Relaxed point defects in Hg2GeSe4 (I-4)

Each is one defect in a periodic cell, named by the atoms that it adds and removes. Nearby atoms may have rearranged, and its site needn't be the most stable one. Unless it was free, the lattice is the bulk crystal's, which may come from another functional.

One Se vacancy (Ge9Hg18Se35), relaxed in r2SCANh:
62
Lattice="0 0 11.4805 8.6172 8.6172 -17.2207 -8.6172 8.6172 17.2207" pbc="T T T"
Se 7.16 9.658 -12.892
Hg 5.876 5.879 -11.406
Hg 5.745 8.598 -8.702
Se 4.277 6.885 -7.205
Se 4.253 12.624 -7.216
Hg 3.18 3.258 -6.057
Ge 5.782 5.823 -5.719
Hg 2.894 8.641 -5.735
Se 6.888 7.271 -4.228
Se 4.622 10.044 -4.242
Hg 2.853 11.513 -2.883
Hg 2.842 5.795 -2.787
Se 1.385 3.982 -1.494
Se 4.34 7.523 -1.457
Se 1.388 9.763 -1.472
Se 1.395 15.503 -1.468
Hg 5.75 11.43 -0.09
Ge 2.866 2.918 0.022
Ge 2.861 8.65 0.015
Hg 0.001 11.519 0.013
Ge 2.857 14.344 0.044
Se 4.002 4.408 1.466
Se 1.732 7.158 1.478
Se 3.967 10.121 1.5
Se 1.706 12.925 1.525
Hg -0.145 2.725 2.856
Hg 0 8.622 2.889
Hg 0.001 14.462 3.011
Se 1.362 4.606 4.19
Se -1.471 6.865 4.278
Se 1.461 10.38 4.27
Se -1.486 12.637 4.279
Hg 2.78 14.426 5.626
Ge -0.003 11.519 5.745
Ge -0.006 5.739 5.771
Hg -2.818 8.599 5.832
Ge 0.261 0.362 6
Se -1.094 4.217 7.215
Se 1.122 7.225 7.222
Se 1.116 12.991 7.219
Se -1.039 15.869 7.244
Se -1.107 10.048 7.26
Hg -2.837 5.681 8.612
Hg -2.868 11.557 8.557
Se -1.436 1.756 9.994
Se -1.433 7.518 9.993
Se -4.357 9.783 10.014
Se -1.396 13.271 10.02
Hg -0.019 0.07 11.502
Ge -2.887 2.893 11.48
Hg -0.012 5.759 11.471
Ge -2.869 8.653 11.504
Se -4.003 7.128 12.919
Se -1.749 4.356 12.958
Se -1.754 10.11 12.988
Se -3.961 12.973 13.009
Hg -5.374 8.406 14.764
Se -4.295 4.633 15.761
Se -4.206 10.452 15.77
Se -4.602 7.202 18.725
Se -6.837 10.033 18.711
Se -7.174 7.588 21.502
